Relaxed point defects in TeNaBa7KAl12O24 (Pm)

Each is one defect in a periodic cell, named by the atoms that it adds and removes. Nearby atoms may have rearranged, and its site needn't be the most stable one. Unless it was free, the lattice is the bulk crystal's, which may come from another functional.

One Ba vacancy (Al36Ba20K3Na3O72Te3), relaxed in r2SCAN:
137
Lattice="0 -13.6289 0 -11.1527 0 7.8925 -13.9352 0 -7.8839" pbc="T T T"
O -13.95 -8.953 -7.857
Al -15.323 -5.093 -6.852
Al -15.292 -8.502 -6.827
Ba -12.792 -2.858 -6.196
Na -12.803 -10.319 -5.988
O -14.914 -9.159 -5.269
O -14.935 -4.349 -5.321
O -17.761 -13.6 -5.088
O -9.456 -13.596 -5.06
Al -18.128 -11.89 -4.908
Al -9.808 -11.868 -4.913
Al -18.127 -1.678 -4.906
Al -9.786 -1.681 -4.907
O -16.755 -11.201 -4.074
O -8.388 -11.236 -4.065
O -16.755 -2.359 -4.057
O -8.4 -2.347 -4.06
O -11.191 -2.116 -3.952
O -11.149 -11.43 -3.893
Al -15.308 -10.172 -3.928
Al -6.984 -10.175 -3.918
K -15.339 -6.802 -3.911
Al -15.33 -3.394 -3.921
Al -6.983 -3.398 -3.921
O -13.986 -2.256 -3.773
O -14.003 -11.326 -3.745
Ba -15.444 -13.568 -3.576
Ba -7.098 -13.588 -3.618
Al -12.554 -11.87 -2.965
Al -20.928 -11.891 -2.924
Al -20.926 -1.677 -2.923
Al -12.557 -1.681 -2.944
O -12.804 -13.596 -2.672
O -21.217 -13.6 -2.634
O -15.658 -9.203 -2.508
O -7.339 -9.181 -2.53
O -15.647 -4.379 -2.519
O -7.33 -4.389 -2.53
Ba -18.065 -10.311 -1.874
Ba -18.058 -3.236 -1.863
Ba -9.663 -10.467 -1.814
Ba -9.649 -3.108 -1.795
O -12.219 -2.355 -1.355
O -3.864 -2.361 -1.357
O -20.59 -11.206 -1.349
O -12.23 -11.228 -1.345
O -3.828 -11.238 -1.336
O -20.576 -2.353 -1.344
O -23.374 -6.791 -1.104
O -14.947 -6.789 -1.102
O -6.626 -6.791 -1.114
Al -15.338 -8.485 -0.957
Al -6.986 -8.489 -0.965
Al -23.713 -5.093 -0.954
Al -15.339 -5.097 -0.961
Al -6.986 -5.094 -0.967
Al -23.702 -8.505 -0.914
Te -8.508 -13.618 -0.152
Te -16.836 -13.61 -0.108
O -13.98 -9.17 -0.058
O -5.611 -9.188 -0.108
O -22.287 -9.092 -0.064
Ba -20.888 -6.806 -0.083
O -22.342 -4.405 -0.074
O -13.982 -4.401 -0.07
O -5.624 -4.397 -0.091
Ba -12.237 -13.589 0.022
Ba -3.798 -13.616 0.027
Al -12.562 -10.189 0.03
Al -4.191 -10.202 0.037
O -16.747 -8.899 0.02
O -8.387 -8.924 0.016
O -16.754 -4.678 0.008
O -8.397 -4.656 0
O -0.029 -4.641 0.003
Al -20.931 -3.377 0.039
Al -12.564 -3.385 0.028
Al -4.203 -3.385 0.032
Ba -20.56 -13.567 0.052
Al -20.948 -10.189 0.057
Ba -4.204 -6.806 0.144
O -19.52 -9.156 0.196
O -2.795 -9.167 0.245
O -11.176 -9.124 0.178
O -19.53 -4.418 0.204
O -11.177 -4.446 0.183
O -2.814 -4.435 0.212
Ba -12.68 -6.79 0.389
Al -18.124 -8.485 1.04
Al -9.761 -8.487 1.03
Al -18.126 -5.095 1.037
Al -9.761 -5.095 1.027
O -18.488 -6.788 1.236
O -10.108 -6.79 1.225
O -1.722 -6.792 1.203
O -21.2 -11.321 1.352
O -12.854 -11.29 1.369
O -4.53 -11.317 1.353
O -21.247 -2.264 1.362
O -12.87 -2.273 1.352
O -4.513 -2.273 1.359
Ba -15.528 -10.615 1.779
Ba -7.166 -10.624 1.774
Ba -15.534 -2.959 1.769
Ba -7.157 -2.971 1.782
O -17.747 -9.223 2.574
O -9.411 -9.241 2.562
O -17.755 -4.347 2.567
O -9.39 -4.341 2.553
O -12.204 -13.6 2.788
Al -12.556 -11.889 2.992
Al -12.563 -1.678 2.974
O -11.187 -2.359 3.817
O -13.984 -11.521 3.932
O -5.618 -11.523 3.932
O -11.179 -11.242 3.858
Na -5.677 -6.77 3.914
O -13.994 -2.055 3.919
O -5.617 -2.048 3.933
Al -9.766 -10.185 3.982
K -17.924 -6.79 3.976
K -9.738 -6.806 4.005
Al -9.765 -3.4 3.967
O -8.411 -11.315 4.109
O -16.785 -2.273 4.13
O -8.41 -2.273 4.124
O -16.775 -11.289 4.151
Na -13.959 -6.921 4.166
Ba -9.904 -13.616 4.344
Al -15.345 -11.889 4.968
Al -15.359 -1.678 4.956
O -15.649 -13.6 5.24
O -10.07 -9.22 5.396
O -10.088 -4.387 5.363
Ba -12.511 -3.282 5.992
Ba -12.391 -10.477 6.159
Te -11.368 -0.14 7.64
